Relaxed structures from a DFT study of these cases:
- tetrakis(tert-butoxo)hafnium adsorbed on a full inhibitor layer of aniline (bound by aniline → C6H6N* + ½ H2; 1.9 per nm²) on bare Ru(0001)
- the reaction Hf(OtBu)4 → Hf(OtBu)3* + OtBu* (Hf(OtBu)4 = tetrakis(tert-butoxo)hafnium) at a full inhibitor layer of aniline (bound by aniline → C6H6N* + ½ H2; 1.9 per nm²) on bare Ru(0001)
- the reaction [C6H5N]H* + Hf(OtBu)4 → [C6H5N]Hf(OtBu)3* + tBuOH (Hf(OtBu)4 = tetrakis(tert-butoxo)hafnium) at a full inhibitor layer of aniline (bound by aniline → C6H6N* + ½ H2; 1.9 per nm²) on bare Ru(0001)
- the reaction Hf(OtBu)4 → C16H35HfO4* + H* (by C-H scission; Hf(OtBu)4 = tetrakis(tert-butoxo)hafnium) at a full inhibitor layer of aniline (bound by aniline → C6H6N* + ½ H2; 1.9 per nm²) on bare Ru(0001)
- tetrakis(tert-butoxo)hafnium adsorbed on a full inhibitor layer of aniline (bound by aniline → C6H6N* + ½ H2; 1.9 per nm²), less one molecule per cell, on bare Ru(0001)
- the reaction Hf(OtBu)4 → Hf(OtBu)3* + OtBu* (Hf(OtBu)4 = tetrakis(tert-butoxo)hafnium) at a full inhibitor layer of aniline (bound by aniline → C6H6N* + ½ H2; 1.9 per nm²), less one molecule per cell, on bare Ru(0001)

They can include metastable forms and reference structures, such as a clean host or a free molecule. Learned potentials proposed many of the starting structures, and made any amorphous part.

A slab (C28H48HfN2O4Ru100), relaxed in r2SCAN+rVV10 with the first 50 atoms held:
183
Lattice="13.485 0 0 -6.7425 11.6784 0 0 0 30" pbc="T T F"
Ru 0 1.557 6
Ru 2.697 1.557 6
Ru 5.394 1.557 6
Ru 8.091 1.557 6
Ru 10.788 1.557 6
Ru -1.349 3.893 6
Ru 1.348 3.893 6
Ru 4.045 3.893 6
Ru 6.742 3.893 6
Ru 9.439 3.893 6
Ru -2.697 6.229 6
Ru 0 6.229 6
Ru 2.697 6.229 6
Ru 5.394 6.229 6
Ru 8.091 6.229 6
Ru -4.046 8.564 6
Ru -1.349 8.564 6
Ru 1.348 8.564 6
Ru 4.045 8.564 6
Ru 6.742 8.564 6
Ru -5.394 10.9 6
Ru -2.697 10.9 6
Ru 0 10.9 6
Ru 2.697 10.9 6
Ru 5.394 10.9 6
Ru 1.348 0.779 8.126
Ru 4.045 0.779 8.126
Ru 6.742 0.779 8.126
Ru 9.439 0.779 8.126
Ru 12.136 0.779 8.126
Ru 0 3.114 8.126
Ru 2.697 3.114 8.126
Ru 5.394 3.114 8.126
Ru 8.091 3.114 8.126
Ru 10.788 3.114 8.126
Ru -1.349 5.45 8.126
Ru 1.348 5.45 8.126
Ru 4.045 5.45 8.126
Ru 6.742 5.45 8.126
Ru 9.439 5.45 8.126
Ru -2.697 7.786 8.126
Ru 0 7.786 8.126
Ru 2.697 7.786 8.126
Ru 5.394 7.786 8.126
Ru 8.091 7.786 8.126
Ru -4.046 10.121 8.126
Ru -1.349 10.121 8.126
Ru 1.348 10.121 8.126
Ru 4.045 10.121 8.126
Ru 6.742 10.121 8.126
Ru -1.346 3.892 10.245
Ru 1.349 3.9 10.227
Ru 4.053 3.892 10.246
Ru 6.744 3.878 10.241
Ru 5.391 6.23 10.225
Ru -1.349 8.554 10.244
Ru 4.04 8.558 10.249
Ru -2.696 10.898 10.222
Ru 2.69 10.905 10.245
Ru 5.397 1.549 10.256
Ru 8.099 1.549 10.263
Ru -0.015 1.562 10.275
Ru 2.684 1.563 10.255
Ru 10.808 1.551 10.263
Ru 9.443 3.897 10.252
Ru -2.696 6.227 10.265
Ru 0.005 6.221 10.252
Ru 2.699 6.239 10.254
Ru 8.088 6.232 10.259
Ru -4.044 8.556 10.26
Ru 1.348 8.565 10.25
Ru 6.743 8.561 10.26
Ru -5.395 10.903 10.257
Ru -0.004 10.902 10.262
Ru 5.397 10.917 10.267
Ru 1.338 0.825 12.308
Ru 4.027 0.825 12.305
Ru 9.442 0.787 12.281
Ru 0.016 3.134 12.321
Ru 2.649 3.138 12.277
Ru 5.396 3.114 12.295
Ru 8.15 3.097 12.279
Ru 10.789 3.139 12.309
Ru -1.343 5.44 12.313
Ru 1.323 5.432 12.299
Ru 4.029 5.434 12.334
Ru 6.782 5.386 12.319
Ru 9.489 5.429 12.29
Ru -2.67 7.74 12.296
Ru 0.036 7.757 12.287
Ru 2.648 7.805 12.298
Ru 5.397 7.793 12.308
Ru -4.047 10.125 12.306
Ru -1.319 10.078 12.334
Ru 1.371 10.092 12.279
Ru 4.022 10.133 12.295
Ru 6.749 10.134 12.29
Ru 6.774 0.794 12.351
Ru 12.144 0.805 12.419
Ru 8.113 7.775 12.36
H 4.37 9.871 14.151
C 2.961 0.034 14.374
C 5.459 0.043 14.434
C 4.198 0.758 14.426
C 5.575 4.684 14.398
C 4.34 6.803 14.428
C 6.837 6.834 14.43
C 5.571 7.541 14.425
C -2.557 9.582 14.421
C -3.809 10.279 14.446
H 6.763 10.274 14.442
N 6.605 0.779 14.484
C 4.316 5.376 14.478
C 6.823 5.391 14.466
N 7.981 7.577 14.489
C -1.301 10.27 14.482
O 12.105 0.884 14.572
H 2.061 0.587 14.656
H 5.603 3.621 14.663
H 8.765 6.976 14.741
H -0.689 7.132 14.652
H 3.447 7.343 14.728
H -2.574 8.527 14.691
H 3.188 11.17 14.711
H 7.388 0.196 14.778
H 4.208 1.763 14.833
H 7.7 4.869 14.821
H -4.668 9.754 14.844
H 8.782 2.85 14.948
H 3.451 4.863 14.881
H 1.621 6.556 14.944
H 5.587 8.507 14.901
H -0.428 9.762 14.88
C 4.049 10.557 14.98
Hf -0.646 2.919 15.164
C 5.212 11.428 15.435
H 9.741 5.196 15.47
C 6.524 10.665 15.452
O -0.003 4.705 15.674
H -1.94 6.451 15.687
C -0.954 6.91 15.697
H -6.166 11.344 15.743
H 3.74 9.85 15.756
C 8.806 2.635 16.025
C 1.459 6.565 16.027
H 8.982 1.563 16.131
O 11.14 3.135 16.051
H 6.515 9.808 16.13
O 0.692 1.947 16.242
C 0.082 5.969 16.295
H -0.995 7.848 16.256
H 3.191 2.795 16.352
H 1.51 7.602 16.372
H 7.828 2.862 16.454
C 9.642 4.933 16.529
H 2.253 6 16.517
C 9.919 3.441 16.689
C 11.612 0.183 16.862
H 2.792 0.374 16.894
H 10.625 0.636 16.888
H 8.639 5.19 16.877
H 2.103 4.041 16.968
H -3.123 5.52 17.099
H 12.337 0.897 17.239
C 2.566 3.084 17.201
C 1.484 2.033 17.423
H 4.87 10.985 17.515
C 2.129 0.676 17.706
C -0.148 5.841 17.802
H -5.376 11.586 17.84
H -1.098 5.344 18.001
H 3.206 3.194 18.079
C 10.019 3.11 18.179
H 10.177 2.044 18.342
H 0.651 5.264 18.268
H -0.168 6.829 18.267
H -0.034 3.262 18.356
H 2.72 0.73 18.623
C 0.595 2.41 18.61
H 10.854 3.652 18.627
H 9.101 3.404 18.693
H -0.053 1.577 18.888
H 1.2 2.669 19.482

A slab (C28H48HfN2O4Ru100), relaxed in r2SCAN+rVV10 with the first 50 atoms held:
183
Lattice="13.485 0 0 -6.7425 11.6784 0 0 0 30" pbc="T T F"
Ru 0 1.557 6
Ru 2.697 1.557 6
Ru 5.394 1.557 6
Ru 8.091 1.557 6
Ru 10.788 1.557 6
Ru -1.349 3.893 6
Ru 1.348 3.893 6
Ru 4.045 3.893 6
Ru 6.742 3.893 6
Ru 9.439 3.893 6
Ru -2.697 6.229 6
Ru 0 6.229 6
Ru 2.697 6.229 6
Ru 5.394 6.229 6
Ru 8.091 6.229 6
Ru -4.046 8.564 6
Ru -1.349 8.564 6
Ru 1.348 8.564 6
Ru 4.045 8.564 6
Ru 6.742 8.564 6
Ru -5.394 10.9 6
Ru -2.697 10.9 6
Ru 0 10.9 6
Ru 2.697 10.9 6
Ru 5.394 10.9 6
Ru 1.348 0.779 8.126
Ru 4.045 0.779 8.126
Ru 6.742 0.779 8.126
Ru 9.439 0.779 8.126
Ru 12.136 0.779 8.126
Ru 0 3.114 8.126
Ru 2.697 3.114 8.126
Ru 5.394 3.114 8.126
Ru 8.091 3.114 8.126
Ru 10.788 3.114 8.126
Ru -1.349 5.45 8.126
Ru 1.348 5.45 8.126
Ru 4.045 5.45 8.126
Ru 6.742 5.45 8.126
Ru 9.439 5.45 8.126
Ru -2.697 7.786 8.126
Ru 0 7.786 8.126
Ru 2.697 7.786 8.126
Ru 5.394 7.786 8.126
Ru 8.091 7.786 8.126
Ru -4.046 10.121 8.126
Ru -1.349 10.121 8.126
Ru 1.348 10.121 8.126
Ru 4.045 10.121 8.126
Ru 6.742 10.121 8.126
Ru 2.682 1.564 10.249
Ru -1.344 3.893 10.24
Ru 1.353 3.902 10.234
Ru 4.054 3.895 10.243
Ru 6.746 3.88 10.236
Ru 9.442 3.896 10.243
Ru 0.003 6.218 10.24
Ru 2.697 6.231 10.241
Ru 5.394 6.232 10.229
Ru 1.344 8.575 10.241
Ru -2.695 10.904 10.223
Ru 2.698 10.904 10.246
Ru 8.099 1.547 10.257
Ru -0.013 1.558 10.285
Ru 5.399 1.551 10.253
Ru 10.806 1.553 10.262
Ru -2.696 6.232 10.263
Ru 8.088 6.232 10.253
Ru -4.045 8.556 10.263
Ru -1.353 8.561 10.257
Ru 4.042 8.56 10.275
Ru 6.746 8.56 10.257
Ru -5.397 10.909 10.256
Ru -0.007 10.903 10.263
Ru 5.395 10.905 10.265
Ru 1.342 0.814 12.319
Ru 4.022 0.838 12.306
Ru 9.446 0.773 12.284
Ru 0.026 3.146 12.337
Ru 2.662 3.147 12.277
Ru 5.404 3.125 12.282
Ru 8.16 3.088 12.269
Ru 10.786 3.135 12.302
Ru -1.376 5.424 12.303
Ru 4.061 5.433 12.335
Ru 6.793 5.373 12.345
Ru 9.492 5.432 12.284
Ru 1.322 5.457 12.337
Ru -2.675 7.735 12.296
Ru 0.043 7.747 12.294
Ru 2.642 7.808 12.3
Ru 5.411 7.794 12.313
Ru -4.051 10.132 12.309
Ru -1.324 10.096 12.33
Ru 1.384 10.142 12.278
Ru 4.024 10.132 12.3
Ru 6.742 10.136 12.287
Ru 6.778 0.795 12.355
Ru 12.12 0.764 12.416
Ru 8.111 7.785 12.356
O 1.24 6.968 13.923
C 2.94 0.146 14.377
C 5.436 0.081 14.434
C 4.199 0.831 14.426
C 5.804 4.606 14.388
C 4.398 6.623 14.433
C 6.877 6.864 14.436
C 5.562 7.473 14.427
C -2.654 9.659 14.429
H 4.134 9.928 14.43
C -3.876 10.392 14.45
N 6.606 0.78 14.499
C 4.489 5.205 14.461
C 6.978 5.423 14.48
N 7.972 7.677 14.492
C -1.373 10.308 14.474
H 6.636 10.184 14.613
H 2.059 0.728 14.66
O 12.028 0.768 14.742
H 5.916 3.551 14.658
H 3.466 7.085 14.716
H 8.787 7.123 14.75
H -2.716 8.612 14.718
H 7.371 0.163 14.769
H 4.244 1.851 14.788
H 7.906 4.984 14.82
H -1.077 7.699 14.82
H -4.751 9.891 14.84
Hf -0.607 2.553 14.907
H 9.169 3.138 14.905
H 3.672 4.615 14.857
H 5.485 8.431 14.916
H -0.537 9.786 14.921
H 1.305 9.16 15.128
H 10.094 5.532 15.201
H -0.961 5.976 15.157
C 0.898 7.047 15.331
H 3.094 11.118 15.255
C 3.993 10.509 15.361
C -0.605 6.962 15.466
H 1.265 4.941 15.561
C 6.49 10.587 15.627
C 5.193 11.365 15.69
O -1.899 3.559 15.916
C 1.445 8.365 15.866
H -6.16 11.246 15.853
C 9.256 2.986 15.988
H 9.49 1.931 16.139
O 0.892 2.263 16.124
C 1.511 5.875 16.073
H 2.594 5.959 16.148
H 2.514 8.282 16.053
H 3.841 9.778 16.156
C 10.036 5.346 16.281
H 6.508 9.744 16.321
H 3.528 2.458 16.489
H 8.292 3.195 16.457
H -0.905 7.135 16.503
C 10.355 3.88 16.554
H 9.038 5.596 16.647
H -2.73 5.994 16.779
H 0.958 8.648 16.802
H 2.787 4.002 16.939
H 2.43 0.291 17.08
C 11.724 0.264 17.088
H 1.109 5.834 17.087
H 10.736 0.715 17.17
C 2.917 2.965 17.234
H 12.474 1.02 17.315
C 1.573 2.259 17.382
C 1.833 0.82 17.825
H 5.06 11.149 17.834
H 0.905 0.272 17.984
C 10.513 3.669 18.058
H 0.462 3.983 18.062
H 3.457 2.944 18.183
H 10.728 2.626 18.288
C 0.713 2.983 18.415
H -2.153 4.284 18.437
H -0.219 2.448 18.598
H 9.596 3.955 18.577
H 2.389 0.821 18.765
H 1.248 3.07 19.364
